Relaxed structures: R-3m BaTiF6(10-10) on Pnna GeAsSe(001)

2 cells of BaTiF6(10-10) on 2 of GeAsSe(001), with [1-213] along [100]; the film is strained by +0.4% and −1.9% in the plane and +1.2% along its normal. The learned potential PET-MAD placed the film on the substrate, for up to three pairs of terminations. DFT then relaxed up to 6 Å on each side of the interface, with the rest of the substrate held and the rest of the film rigid, and the same atoms of each slab alone.

The interface (32 As, 18 Ba, 108 F, 32 Ge, 32 Se and 18 Ti atoms), relaxed in r2SCAN+rVV10:
240
Lattice="10.1823 0 0 0 10.1889 0 0 0 57.6" pbc="T T F"
Se 4.739 1.583 7.13
Se 9.83 1.583 7.13
Se 2.9 8.609 7.128
Se 7.992 8.609 7.128
As 2.148 4.232 7.406
As 7.239 4.232 7.406
As 0.402 5.965 7.405
As 5.493 5.965 7.405
Ge 3.823 0 8.613
Ge 8.914 0 8.613
Ge 1.03 2.556 8.805
Ge 6.122 2.556 8.805
Ge 1.521 7.64 8.806
Ge 6.612 7.64 8.806
Ge 3.821 5.096 9.009
Ge 8.912 5.096 9.009
As 2.145 0.879 10.205
As 7.237 0.879 10.205
As 0.406 9.315 10.21
As 5.497 9.315 10.21
Se 4.718 3.491 10.484
Se 9.809 3.491 10.484
Se 2.925 6.698 10.484
Se 8.016 6.698 10.484
Se 2.181 3.502 13.107
Se 7.272 3.502 13.107
Se 0.365 6.687 13.107
Se 5.456 6.687 13.107
As 4.691 0.873 13.342
As 9.783 0.873 13.342
As 2.945 9.316 13.342
As 8.037 9.316 13.342
Ge 1.273 5.094 14.593
Ge 6.364 5.094 14.593
Ge 3.595 2.547 14.769
Ge 8.687 2.547 14.769
Ge 4.041 7.642 14.769
Ge 9.133 7.642 14.769
Ge 1.273 0 14.944
Ge 6.364 0 14.944
As 4.691 4.222 16.195
As 9.783 4.222 16.195
As 2.945 5.967 16.195
As 8.037 5.967 16.195
Se 2.181 1.592 16.43
Se 7.272 1.592 16.43
Se 0.365 8.597 16.43
Se 5.456 8.597 16.43
Se 4.726 1.592 19.029
Se 9.818 1.592 19.029
Se 2.91 8.597 19.029
Se 8.002 8.597 19.029
As 2.146 4.222 19.264
As 7.237 4.222 19.264
As 0.4 5.967 19.264
As 5.491 5.967 19.264
Ge 3.818 0 20.515
Ge 8.909 0 20.515
Ge 1.05 2.547 20.69
Ge 6.141 2.547 20.69
Ge 1.496 7.642 20.69
Ge 6.587 7.642 20.69
Ge 3.818 5.094 20.866
Ge 8.909 5.094 20.866
As 2.146 0.873 22.117
As 7.237 0.873 22.117
As 0.4 9.316 22.117
As 5.491 9.316 22.117
Se 4.726 3.502 22.352
Se 9.818 3.502 22.352
Se 2.91 6.687 22.352
Se 8.002 6.687 22.352
Se 2.125 3.447 24.989
Se 7.358 3.542 24.983
Se 0.301 6.663 24.976
Se 5.538 6.77 24.974
As 4.713 0.878 25.243
As 2.947 9.347 25.229
As 9.793 0.881 25.316
As 8.05 9.332 25.306
Ge 1.264 5.093 26.445
Ge 6.389 5.122 26.436
Ge 3.604 2.569 26.63
Ge 4.044 7.646 26.606
Ge 8.681 2.57 26.709
Ge 9.158 7.64 26.696
Ge 6.364 0.029 26.883
Ge 1.301 10.172 26.884
As 4.713 4.252 28.009
As 2.95 5.981 28.006
As 9.798 4.252 28.103
As 8.033 5.969 28.096
Se 2.262 1.573 28.347
Se 7.22 1.659 28.342
Se 0.438 8.536 28.333
Se 5.378 8.631 28.333
F 8.058 9.318 30.332
F 2.911 4.197 30.406
F 8.909 1.744 31.033
F 5.546 5.057 31.02
F 3.789 6.808 31.022
F 0.489 10.175 31.039
Ti 8.95 0.022 31.688
Ti 3.853 5.115 31.742
Ba 6.378 7.66 31.835
Ba 1.263 2.549 31.865
F 7.196 0.151 32.472
F 7.179 3.345 32.505
F 4.003 3.372 32.516
F 2.117 5.259 32.538
F 2.091 8.433 32.508
F 9.082 8.457 32.468
F 2.849 0.827 33.017
F 9.736 4.163 33.008
F 7.922 5.925 33.009
F 4.652 9.237 33.007
F 9.662 0.741 33.289
F 4.606 5.868 33.293
Ti 8.041 4.233 33.841
Ti 2.958 9.32 33.841
Ba 5.538 1.693 33.943
Ba 0.435 6.804 33.949
F 1.297 2.609 34.563
F 6.397 7.708 34.558
F 8.25 2.594 34.698
F 6.39 4.38 34.694
F 3.156 7.682 34.703
F 1.306 9.478 34.693
F 3.802 0.002 35.294
F 7.118 0.011 35.321
F 3.808 3.267 35.299
F 2.024 5.106 35.327
F 8.882 5.108 35.293
F 8.9 8.366 35.298
Ba 9.758 0.826 36.032
Ba 4.668 5.921 36.042
Ti 2.113 3.391 36.062
Ti 7.204 8.485 36.061
F 5.535 1.773 36.696
F 0.444 6.867 36.696
F 2.147 1.683 36.82
F 0.428 3.555 36.825
F 7.238 6.778 36.82
F 5.519 8.649 36.825
F 8.031 2.362 37.425
F 6.31 4.233 37.429
F 2.94 7.457 37.425
F 1.218 9.328 37.429
F 2.922 4.146 37.552
F 8.013 9.241 37.552
Ti 6.35 2.534 38.197
Ba 8.895 5.079 38.198
Ti 1.259 7.628 38.197
Ba 3.803 10.173 38.198
F 9.777 0.924 38.842
F 4.686 6.018 38.842
F 6.39 0.834 38.967
F 4.671 2.706 38.971
F 1.299 5.929 38.967
F 9.762 7.8 38.971
F 2.091 1.513 39.572
F 0.37 3.384 39.576
F 7.182 6.607 39.572
F 5.461 8.479 39.576
F 7.164 3.297 39.699
F 2.073 8.392 39.699
Ti 0.411 1.685 40.343
Ba 2.955 4.23 40.344
Ti 5.502 6.779 40.343
Ba 8.046 9.324 40.344
F 3.838 0.075 40.988
F 8.929 5.169 40.988
F 8.913 1.857 41.117
F 5.541 5.08 41.113
F 3.822 6.951 41.117
F 0.45 10.174 41.113
F 6.334 0.664 41.718
F 4.612 2.535 41.722
F 1.243 5.758 41.718
F 9.704 7.63 41.722
F 1.225 2.448 41.845
F 6.316 7.542 41.845
Ti 4.653 0.836 42.49
Ba 7.197 3.381 42.49
Ti 9.744 5.93 42.49
Ba 2.106 8.475 42.49
F 2.989 4.32 43.135
F 8.08 9.415 43.135
F 2.974 1.008 43.263
F 9.784 4.231 43.259
F 8.065 6.102 43.263
F 4.693 9.325 43.259
F 8.855 1.686 43.868
F 5.485 4.909 43.864
F 3.764 6.78 43.868
F 0.394 10.004 43.864
F 5.467 1.599 43.991
F 0.376 6.693 43.991
Ti 3.801 5.074 44.624
Ti 8.892 10.169 44.624
Ba 1.254 2.545 44.691
Ba 6.345 7.639 44.691
F 7.205 0.105 45.407
F 3.893 3.369 45.385
F 7.2 3.352 45.397
F 2.114 5.2 45.407
F 2.109 8.446 45.397
F 8.985 8.463 45.385
F 2.758 0.773 45.99
F 9.698 4.064 46.009
F 7.849 5.868 45.99
F 4.607 9.159 46.009
F 9.709 0.775 46.118
F 4.618 5.869 46.118
Ba 5.462 1.651 46.794
Ti 8.039 4.223 46.844
Ba 0.371 6.745 46.794
Ti 2.948 9.318 46.844
F 1.335 2.61 47.487
F 6.427 7.704 47.487
F 8.139 2.533 47.681
F 6.347 4.306 47.675
F 3.048 7.628 47.681
F 1.256 9.401 47.675
F 3.795 0 48.194
F 8.886 5.094 48.194
F 7.016 0.005 48.275
F 3.813 3.219 48.263
F 1.924 5.1 48.275
F 8.904 8.313 48.263
Ba 9.725 0.811 48.804
Ba 4.634 5.906 48.804
Ti 2.066 3.349 49.087
Ti 7.158 8.443 49.087
F 2.128 1.648 49.761
F 0.364 3.404 49.751
F 7.219 6.742 49.761
F 5.456 8.499 49.751
F 2.981 4.256 50.415
F 8.072 9.351 50.415

The strained slab of R-3m BaTiF6(10-10) alone (18 Ba, 108 F and 18 Ti atoms), relaxed in r2SCAN+rVV10:
144
Lattice="10.1823 0 0 0 10.1889 0 0 0 33.6" pbc="T T F"
F 2.95 4.23 6.76
F 8.045 9.326 6.758
F 8.907 1.746 7.424
F 5.572 5.074 7.416
F 3.812 6.84 7.422
F 0.482 10.169 7.418
Ti 8.959 0.036 8.09
Ti 3.867 5.131 8.089
Ba 1.293 2.574 8.345
Ba 6.384 7.669 8.345
F 7.215 0.17 8.913
F 4.001 3.383 8.902
F 2.124 5.264 8.915
F 9.09 8.477 8.901
F 7.206 3.372 8.959
F 2.116 8.467 8.96
F 2.868 0.85 9.476
F 9.761 4.176 9.468
F 7.958 5.944 9.475
F 4.67 9.27 9.469
F 9.699 0.773 9.684
F 4.61 5.87 9.682
Ti 8.065 4.249 10.303
Ti 2.974 9.343 10.304
Ba 5.551 1.722 10.376
Ba 0.46 6.817 10.376
F 1.306 2.616 11.022
F 6.398 7.71 11.022
F 6.41 4.402 11.146
F 1.32 9.496 11.147
F 8.266 2.605 11.151
F 3.175 7.699 11.152
F 3.818 3.279 11.741
F 8.909 8.374 11.741
F 3.817 0.025 11.754
F 7.129 0.019 11.765
F 2.037 5.114 11.766
F 8.908 5.12 11.752
Ba 9.769 0.837 12.476
Ti 2.128 3.405 12.52
Ba 4.678 5.931 12.476
Ti 7.219 8.499 12.52
F 5.551 1.788 13.151
F 0.46 6.882 13.151
F 2.164 1.698 13.275
F 0.445 3.57 13.279
F 7.255 6.793 13.275
F 5.536 8.664 13.279
F 8.047 2.377 13.88
F 6.326 4.248 13.884
F 2.956 7.472 13.88
F 1.235 9.343 13.884
F 2.938 4.161 14.007
F 8.029 9.256 14.007
Ba 3.82 -0.001 14.653
Ti 6.367 2.549 14.652
Ba 8.911 5.094 14.653
Ti 1.276 7.643 14.652
F 9.794 0.939 15.297
F 4.703 6.033 15.297
F 6.407 0.849 15.421
F 4.687 2.721 15.426
F 1.315 5.944 15.421
F 9.778 7.815 15.426
F 2.108 1.528 16.026
F 0.386 3.399 16.03
F 7.199 6.622 16.026
F 5.478 8.494 16.03
F 7.181 3.312 16.153
F 2.09 8.407 16.153
Ti 0.427 1.7 16.798
Ba 2.971 4.245 16.799
Ti 5.518 6.794 16.798
Ba 8.062 9.339 16.799
F 3.854 0.09 17.443
F 8.945 5.184 17.443
F 0.467 0 17.568
F 8.93 1.872 17.572
F 5.558 5.095 17.568
F 3.839 6.966 17.572
F 6.35 0.679 18.173
F 4.629 2.55 18.177
F 1.259 5.773 18.173
F 9.72 7.645 18.177
F 1.241 2.463 18.3
F 6.332 7.558 18.3
Ti 4.67 0.851 18.945
Ba 7.214 3.396 18.945
Ti 9.761 5.945 18.945
Ba 2.123 8.49 18.945
F 3.006 4.335 19.59
F 8.097 9.43 19.59
F 2.99 1.023 19.718
F 9.801 4.246 19.714
F 8.081 6.117 19.718
F 4.709 9.34 19.714
F 8.872 1.701 20.323
F 5.502 4.924 20.319
F 3.781 6.795 20.323
F 0.411 10.019 20.319
F 5.484 1.614 20.446
F 0.393 6.708 20.446
Ba 1.27 2.56 21.145
Ti 3.817 5.089 21.079
Ba 6.361 7.654 21.145
Ti 8.908 10.184 21.079
F 3.91 3.384 21.84
F 9.001 8.478 21.84
F 7.222 0.12 21.862
F 7.217 3.367 21.852
F 2.13 5.215 21.862
F 2.125 8.461 21.852
F 2.775 0.788 22.445
F 7.866 5.883 22.445
F 9.715 4.079 22.464
F 4.623 9.174 22.464
F 9.725 0.79 22.573
F 4.634 5.884 22.573
Ba 5.479 1.666 23.249
Ba 0.387 6.76 23.249
Ti 8.055 4.238 23.299
Ti 2.964 9.333 23.299
F 1.352 2.625 23.942
F 6.443 7.719 23.942
F 8.156 2.548 24.136
F 6.363 4.321 24.13
F 3.065 7.643 24.136
F 1.272 9.416 24.13
F 3.811 0.015 24.648
F 8.902 5.109 24.648
F 7.032 0.021 24.729
F 3.829 3.234 24.718
F 1.941 5.115 24.729
F 8.921 8.328 24.718
Ba 9.742 0.826 25.259
Ba 4.65 5.921 25.259
Ti 2.083 3.364 25.542
Ti 7.174 8.459 25.542
F 2.145 1.663 26.216
F 0.381 3.419 26.206
F 7.236 6.757 26.216
F 5.472 8.514 26.206
F 2.998 4.271 26.87
F 8.089 9.366 26.87
